Relaxed crystal structures

Rh3TlSnS2 (R-3m), relaxed in r2SCAN+rVV10:
{"group": "R-3m", "cell": {"a": 5.613, "c": 13.798}, "sites": [["Rh", "9d", 0.5, 0, 0.5], ["Tl", "3a", 0, 0, 0], ["Sn", "3b", 0, 0, 0.5], ["S", "6c", 0, 0, 0.2848]]}

Rh3TlPbSe2 (R-3m), relaxed in r2SCAN+rVV10:
{"group": "R-3m", "cell": {"a": 5.726, "c": 14.392}, "sites": [["Rh", "9d", 0.5, 0, 0.5], ["Tl", "3a", 0, 0, 0], ["Pb", "3b", 0, 0, 0.5], ["Se", "6c", 0, 0, 0.2881]]}

Co3GaSnS2 (R-3m), relaxed in r2SCAN+rVV10:
{"group": "R-3m", "cell": {"a": 5.222, "c": 12.786}, "sites": [["Co", "9d", 0.5, 0, 0.5], ["Ga", "3a", 0, 0, 0], ["Sn", "3b", 0, 0, 0.5], ["S", "6c", 0, 0, 0.2836]]}

Rh3TlPbS2 (R-3m), relaxed in r2SCAN+rVV10:
{"group": "R-3m", "cell": {"a": 5.688, "c": 13.914}, "sites": [["Rh", "9d", 0.5, 0, 0.5], ["Tl", "3b", 0, 0, 0.5], ["Pb", "3a", 0, 0, 0], ["S", "6c", 0, 0, 0.2818]]}
